Relaxed crystal structures

MnSeO3 (Pnma), relaxed in r2SCAN+U+rVV10:
{"group": "Pnma", "cell": {"a": 6.076, "b": 7.822, "c": 5.141}, "sites": [["Mn", "4b", 0, 0, 0.5], ["Se", "4c", 0.0229, 0.25, 0.9822], ["O", "4c", 0.0769, 0.25, 0.3099], ["O", "8d", 0.1792, 0.082, 0.8662]]}

Mn2O(SO4) (I41/amd), relaxed in r2SCAN+U+rVV10:
{"group": "I4_1/amd", "origin": 2, "cell": {"a": 5.724, "c": 11.918}, "sites": [["Mn", "8c", 0, 0, 0], ["O", "4a", 0, 0.75, 0.125], ["S", "4b", 0, 0.25, 0.375], ["O", "16h", 0, 0.4631, 0.3048]]}

Mn2MoO5 (I41/amd), relaxed in r2SCAN+U+rVV10:
{"group": "I4_1/amd", "origin": 2, "cell": {"a": 5.936, "c": 12.734}, "sites": [["Mn", "8c", 0, 0, 0], ["O", "4a", 0, 0.75, 0.125], ["Mo", "4b", 0, 0.25, 0.375], ["O", "16h", 0, 0.4997, 0.2991]]}

Mn2O(PO4) (C2/c), relaxed in r2SCAN+U+rVV10:
{"group": "C2/c", "cell": {"a": 8.02, "b": 7.56, "c": 7.038, "beta": 121.01}, "sites": [["Mn", "4a", 0, 0, 0], ["Mn", "4c", 0.25, 0.25, 0], ["P", "4e", 0, 0.3698, 0.25], ["O", "4e", 0, 0.9012, 0.25], ["O", "8f", 0.535, 0.2527, 0.5969], ["O", "8f", 0.319, 0.015, 0.6244]]}

MnFeO(PO4) (C2/c), relaxed in r2SCAN+U+rVV10:
{"group": "C2/c", "cell": {"a": 7.71, "b": 7.725, "c": 7.205, "beta": 122.05}, "sites": [["Fe", "4a", 0, 0, 0], ["Mn", "4c", 0.25, 0.25, 0], ["P", "4e", 0, 0.3714, 0.25], ["O", "4e", 0, 0.8948, 0.25], ["O", "8f", 0.5272, 0.2457, 0.5944], ["O", "8f", 0.312, 0.0097, 0.6317]]}

MnGeO4 (I41md), relaxed in r2SCAN+U+rVV10:
{"group": "I4_1md", "cell": {"a": 6.2, "c": 5.767}, "sites": [["Mn", "4a", 0, 0, 0], ["Ge", "4a", 0, 0, 0.4986], ["O", "8b", 0, 0.306, -0.0016], ["O", "8b", 0, 0.3055, 0.5011]]}

MnFe2O2F4 (P42/mnm), relaxed in r2SCAN+U+rVV10:
{"group": "P4_2/mnm", "cell": {"a": 4.654, "c": 9.489}, "sites": [["Mn", "2a", 0, 0, 0], ["Fe", "4e", 0, 0, 0.353], ["O", "4f", 0.3032, 0.3032, 0], ["F", "8j", 0.2992, 0.2992, 0.3172]]}

MnFe2O2F4 (P42/mnm), relaxed in HSE06+D3:
{"group": "P4_2/mnm", "cell": {"a": 4.656, "c": 9.453}, "sites": [["Mn", "2a", 0, 0, 0], ["Fe", "4e", 0, 0, 0.3539], ["O", "4f", 0.3045, 0.3045, 0], ["F", "8j", 0.2985, 0.2985, 0.317]]}

MnCr2O2F4 (P42/mnm), relaxed in r2SCAN+U+rVV10:
{"group": "P4_2/mnm", "cell": {"a": 4.626, "c": 9.376}, "sites": [["Mn", "2a", 0, 0, 0], ["Cr", "4e", 0, 0, 0.3484], ["O", "4f", 0.3113, 0.3113, 0], ["F", "8j", 0.2964, 0.2964, 0.3177]]}

MnFe2O2F4 (Pbcn), relaxed in r2SCAN+U+rVV10:
{"group": "Pbcn", "cell": {"a": 14.082, "b": 5.633, "c": 5.108}, "sites": [["Mn", "4c", 0, 0.1838, 0.25], ["Fe", "8d", 0.1825, 0.3433, 0.7811], ["F", "8d", 0.0892, 0.401, 0.4711], ["F", "8d", 0.0804, 0.1169, 0.9084], ["O", "8d", 0.26, 0.1212, 0.6186]]}

MnFe2O2F4 (Pnnm), relaxed in r2SCAN+U+rVV10:
{"group": "Pnnm", "cell": {"a": 14.098, "b": 4.74, "c": 3.098}, "sites": [["Mn", "2a", 0, 0, 0], ["Fe", "4g", 0.3163, 0.0173, 0], ["O", "4g", 0.2329, 0.7096, 0], ["F", "4g", 0.1042, 0.3187, 0], ["F", "4g", 0.4322, 0.2823, 0]]}
